Relaxed structures: Fm-3m Ca(111) on Cmmm Nb5B6(010)

5 cells of Ca(111) on 6 of Nb5B6(010), with [1-21] along [001]; the film is strained by −3.0% and −3.7% in the plane and +0.6% along its normal. The learned potential PET-MAD placed the film on the substrate, for up to three pairs of terminations. DFT then relaxed up to 6 Å on each side of the interface, with the rest of the substrate held and the rest of the film rigid, and the same atoms of each slab alone.

The interface (B72Ca20Nb60), relaxed in r2SCAN+rVV10:
152
Lattice="0 6.5985 0 -9.4551 -3.2992 0 0 0 48" pbc="T T F"
Nb -7.881 -0.001 7.417
Nb -4.73 -0.001 7.417
Nb -1.578 -0.001 7.417
Nb -7.881 3.298 7.417
Nb -4.73 3.298 7.417
Nb -1.578 3.298 7.417
B -6.305 -1.654 8.12
B -6.305 1.646 8.12
B -3.154 1.646 8.12
B -0.002 1.646 8.12
B -3.154 4.945 8.12
B -0.002 4.945 8.12
B -7.882 -1.651 9.061
B -7.882 1.648 9.061
B -4.73 1.648 9.061
B -1.579 1.648 9.061
B -4.73 4.947 9.061
B -1.579 4.947 9.061
Nb -6.307 -0.001 9.961
Nb -3.155 -0.001 9.961
Nb -0.003 -0.001 9.961
Nb -6.307 3.298 9.961
Nb -3.155 3.298 9.961
Nb -0.003 3.298 9.961
B -7.882 -1.651 10.861
B -4.731 -1.651 10.861
B -7.882 1.649 10.861
B -4.731 1.649 10.861
B -1.579 1.649 10.861
B -1.579 4.948 10.861
B -6.305 -1.649 11.815
B -6.305 1.65 11.815
B -3.154 1.65 11.815
B -0.002 1.65 11.815
B -3.154 4.949 11.815
B -0.002 4.949 11.815
Nb -7.879 0 12.548
Nb -4.728 0 12.548
Nb -1.576 0 12.548
Nb -7.879 3.299 12.548
Nb -4.728 3.299 12.548
Nb -1.576 3.299 12.548
Nb -6.303 -1.65 14.37
Nb -6.303 1.65 14.37
Nb -3.152 1.65 14.37
Nb 0 1.65 14.37
Nb -3.152 4.949 14.37
Nb 0 4.949 14.37
B -7.879 0 15.12
B -4.728 0 15.12
B -1.576 0 15.12
B -7.879 3.299 15.12
B -4.728 3.299 15.12
B -1.576 3.299 15.12
B -6.303 0 16.155
B -3.152 0 16.155
B 0 0 16.155
B -6.303 3.299 16.155
B -3.152 3.299 16.155
B 0 3.299 16.155
Nb -7.879 -1.65 16.905
Nb -4.728 -1.65 16.905
Nb -7.879 1.65 16.905
Nb -4.728 1.65 16.905
Nb -1.576 1.65 16.905
Nb -1.576 4.949 16.905
Nb -6.303 0 18.727
Nb -3.152 0 18.727
Nb 0 0 18.727
Nb -6.303 3.299 18.727
Nb -3.152 3.299 18.727
Nb 0 3.299 18.727
B -7.879 -1.65 19.465
B -4.728 -1.65 19.465
B -7.879 1.65 19.465
B -4.728 1.65 19.465
B -1.576 1.65 19.465
B -1.576 4.949 19.465
B -6.303 -1.65 20.425
B -6.303 1.65 20.425
B -3.152 1.65 20.425
B 0 1.65 20.425
B -3.152 4.949 20.425
B 0 4.949 20.425
Nb -7.879 0 21.327
Nb -4.728 0 21.327
Nb -1.576 0 21.327
Nb -7.879 3.299 21.327
Nb -4.728 3.299 21.327
Nb -1.576 3.299 21.327
B -6.303 -1.65 22.229
B -6.303 1.65 22.229
B -3.152 1.65 22.229
B 0 1.65 22.229
B -3.152 4.949 22.229
B 0 4.949 22.229
B -7.879 -1.65 23.19
B -4.728 -1.65 23.19
B -7.879 1.65 23.19
B -4.728 1.65 23.19
B -1.576 1.65 23.19
B -1.576 4.949 23.19
Nb -6.304 -0.001 23.912
Nb -3.151 -0.001 23.91
Nb -6.305 3.298 23.91
Nb -3.152 3.298 23.911
Nb 0 3.298 23.912
Nb 0 6.598 23.91
Nb -4.728 -1.651 25.758
Nb -7.882 -1.644 25.762
Nb -7.881 1.639 25.763
Nb -4.729 1.647 25.759
Nb -1.576 1.656 25.761
Nb -1.574 4.939 25.761
B -3.15 -0.002 26.536
B -6.306 3.297 26.534
B -0.001 6.595 26.527
B -6.302 -0.004 26.566
B -3.155 3.298 26.559
B -0.001 3.297 26.593
B -4.723 -0.004 27.506
B -1.577 -0.002 27.467
B -7.88 3.296 27.466
B -4.734 3.298 27.499
B -1.578 3.296 27.544
B -7.88 -0.005 27.55
Nb -6.299 -1.655 28.276
Nb -6.297 1.647 28.275
Nb -3.158 1.649 28.273
Nb -0.003 1.626 28.291
Nb -3.156 4.946 28.272
Nb -0.003 4.965 28.293
Ca -7.709 -0.012 30.827
Ca -1.812 3.283 30.825
Ca -4.048 -0.008 30.908
Ca -5.501 3.291 30.933
Ca -0.062 -0.015 31.079
Ca -5.748 -1.177 34.267
Ca -7.601 2.129 34.265
Ca -3.825 2.119 34.267
Ca -0.059 2.153 34.29
Ca -1.968 5.421 34.253
Ca -7.619 -2.289 37.544
Ca -5.728 1.01 37.544
Ca -1.946 1.01 37.544
Ca -3.837 4.309 37.544
Ca -0.055 4.309 37.544
Ca -7.621 -0.091 40.719
Ca -3.839 -0.091 40.719
Ca -5.73 3.209 40.719
Ca -1.948 3.208 40.719
Ca -0.057 6.508 40.719

The strained slab of Fm-3m Ca(111) alone (Ca20), relaxed in r2SCAN+rVV10:
20
Lattice="0 6.5985 0 -9.4551 -3.2992 0 0 0 23.04" pbc="T T F"
Ca -7.644 -0.111 6.744
Ca -3.858 -0.112 6.749
Ca -5.755 3.187 6.749
Ca -1.97 3.187 6.747
Ca -0.079 6.489 6.765
Ca -5.758 -1.239 9.904
Ca -7.644 2.059 9.908
Ca -3.861 2.06 9.904
Ca -0.081 2.064 9.909
Ca -1.975 5.36 9.909
Ca -7.648 -2.365 13.121
Ca -5.757 0.935 13.121
Ca -1.975 0.935 13.121
Ca -3.866 4.234 13.121
Ca -0.084 4.234 13.121
Ca -7.651 -0.166 16.296
Ca -3.868 -0.166 16.296
Ca -5.76 3.133 16.296
Ca -1.977 3.133 16.296
Ca -0.086 6.432 16.296

The interface (B72Ca20Nb60), relaxed in r2SCAN+rVV10:
152
Lattice="0 6.5985 0 -9.4551 -3.2992 0 0 0 48" pbc="T T F"
Nb -6.306 -1.651 7.423
Nb -6.306 1.648 7.423
Nb -3.154 1.648 7.423
Nb -0.002 1.648 7.423
Nb -3.154 4.947 7.423
Nb -0.002 4.948 7.423
B -7.881 -0.005 8.161
B -4.729 -0.005 8.161
B -1.577 -0.005 8.161
B -7.881 3.294 8.161
B -4.729 3.294 8.161
B -1.577 3.294 8.161
B -6.304 -0.002 9.144
B -3.153 -0.002 9.144
B -6.304 3.297 9.144
B -3.153 3.297 9.144
B -0.001 3.297 9.144
B -0.001 6.597 9.144
Nb -7.878 -1.652 9.901
Nb -7.878 1.647 9.901
Nb -4.726 1.647 9.901
Nb -1.574 1.647 9.901
Nb -4.726 4.946 9.901
Nb -1.574 4.946 9.901
Nb -6.303 0.001 11.726
Nb -3.151 0.001 11.726
Nb 0 0.001 11.726
Nb -6.303 3.3 11.726
Nb -3.151 3.3 11.726
Nb 0 3.3 11.726
B -7.879 -1.65 12.457
B -4.728 -1.65 12.457
B -7.879 1.65 12.457
B -4.728 1.65 12.457
B -1.576 1.65 12.457
B -1.576 4.949 12.457
B -6.303 -1.65 13.417
B -6.303 1.65 13.417
B -3.152 1.65 13.417
B 0 1.65 13.417
B -3.152 4.949 13.417
B 0 4.949 13.417
Nb -7.879 0 14.319
Nb -4.728 0 14.319
Nb -1.576 0 14.319
Nb -7.879 3.299 14.319
Nb -4.728 3.299 14.319
Nb -1.576 3.299 14.319
B -6.303 -1.65 15.221
B -6.303 1.65 15.221
B -3.152 1.65 15.221
B 0 1.65 15.221
B -3.152 4.949 15.221
B 0 4.949 15.221
B -7.879 -1.65 16.182
B -4.728 -1.65 16.182
B -7.879 1.65 16.182
B -4.728 1.65 16.182
B -1.576 1.65 16.182
B -1.576 4.949 16.182
Nb -6.303 0 16.919
Nb -3.152 0 16.919
Nb 0 0 16.919
Nb -6.303 3.299 16.919
Nb -3.152 3.299 16.919
Nb 0 3.299 16.919
Nb -7.879 -1.65 18.741
Nb -4.728 -1.65 18.741
Nb -7.879 1.65 18.741
Nb -4.728 1.65 18.741
Nb -1.576 1.65 18.741
Nb -1.576 4.949 18.741
B -6.303 0 19.491
B -3.152 0 19.491
B 0 0 19.491
B -6.303 3.299 19.491
B -3.152 3.299 19.491
B 0 3.299 19.491
B -7.879 0 20.526
B -4.728 0 20.526
B -1.576 0 20.526
B -7.879 3.299 20.526
B -4.728 3.299 20.526
B -1.576 3.299 20.526
Nb -6.303 -1.65 21.276
Nb -6.303 1.65 21.276
Nb -3.152 1.65 21.276
Nb 0 1.65 21.276
Nb -3.152 4.949 21.276
Nb 0 4.949 21.276
Nb -7.879 0 23.098
Nb -4.728 0 23.098
Nb -1.576 0 23.098
Nb -7.879 3.299 23.098
Nb -4.728 3.299 23.098
Nb -1.576 3.299 23.098
B -6.304 -1.65 23.842
B -6.303 1.649 23.842
B -3.151 1.649 23.841
B 0 1.649 23.841
B -3.152 4.948 23.841
B 0 4.948 23.841
B -7.88 -1.65 24.802
B -4.728 -1.65 24.796
B -7.879 1.649 24.796
B -4.728 1.649 24.802
B -1.576 1.649 24.805
B -1.576 4.948 24.791
Nb -6.304 -0.002 25.694
Nb -3.152 0.007 25.694
Nb 0 0.007 25.693
Nb -6.303 3.298 25.692
Nb -3.152 3.289 25.693
Nb 0 3.289 25.694
B -7.88 1.648 26.628
B -4.727 4.947 26.63
B -1.576 4.946 26.617
B -7.878 -1.652 26.66
B -4.73 1.647 26.657
B -1.576 1.648 26.678
B -6.306 1.647 27.548
B -3.15 4.948 27.502
B -0.002 4.946 27.5
B -6.302 -1.651 27.553
B -3.151 1.646 27.586
B -0.001 1.647 27.587
Nb -7.884 0.009 28.278
Nb -4.725 -0.012 28.277
Nb -1.574 -0.029 28.289
Nb -7.881 3.285 28.276
Nb -4.725 3.305 28.274
Nb -1.579 3.321 28.29
Ca -9.275 -1.658 30.789
Ca -3.363 1.638 30.789
Ca -5.626 -1.657 30.874
Ca -7.028 1.642 30.891
Ca -1.609 4.941 31.056
Ca -9.158 0.468 34.243
Ca -3.525 3.765 34.238
Ca -5.375 0.466 34.255
Ca -1.613 0.494 34.291
Ca -7.306 3.767 34.256
Ca -7.285 -0.647 37.538
Ca -3.502 -0.647 37.538
Ca -9.176 2.652 37.538
Ca -5.394 2.652 37.538
Ca -1.611 2.652 37.538
Ca -9.178 -1.748 40.713
Ca -5.396 -1.748 40.713
Ca -7.287 1.551 40.713
Ca -3.505 1.551 40.713
Ca -1.614 4.85 40.713
